Relaxed structures: P-3m1 PtSe2(0001) on Im-3m V(111)

4 cells of PtSe2(0001) on 3 of V(111), with [2-1-10] along [1-21]; the film is strained by −2.2% and −2.2% in the plane and +3.7% along its normal. The learned potential PET-MAD placed the film on the substrate, for up to three pairs of terminations. DFT then relaxed up to 6 Å on each side of the interface, with the rest of the substrate held and the rest of the film rigid, and the same atoms of each slab alone.

The strained slab of P-3m1 PtSe2(0001) alone (12 Pt and 24 Se atoms), relaxed in r2SCAN+rVV10:
36
Lattice="0 7.2968 0 -6.3192 -3.6484 0 0 0 26.88" pbc="T T F"
Se -6.263 -2.001 6.596
Se -3.103 -0.177 6.596
Se -6.263 1.647 6.596
Se -3.104 3.472 6.596
Pt -4.157 -2.001 7.95
Pt -0.997 -0.177 7.95
Pt -4.157 1.647 7.95
Pt -0.997 3.472 7.95
Se -5.21 -0.177 9.283
Se -2.05 1.648 9.283
Se -5.21 3.472 9.283
Se -2.05 5.296 9.283
Se -6.267 -1.995 12.088
Se -3.107 -0.171 12.088
Se -6.267 1.653 12.088
Se -3.107 3.477 12.088
Pt -4.161 -1.994 13.442
Pt -1.002 -0.17 13.442
Pt -4.161 1.654 13.442
Pt -1.002 3.478 13.442
Se -5.214 -0.17 14.795
Se -2.055 1.654 14.795
Se -5.214 3.478 14.795
Se -2.055 5.303 14.795
Se -6.263 -1.997 17.568
Se -3.103 -0.173 17.568
Se -6.263 1.651 17.568
Se -3.103 3.475 17.568
Pt -4.155 -1.997 18.903
Pt -0.995 -0.173 18.903
Pt -4.155 1.651 18.903
Pt -0.995 3.475 18.903
Se -5.208 -0.173 20.259
Se -2.048 1.651 20.259
Se -5.208 3.476 20.259
Se -2.048 5.3 20.259
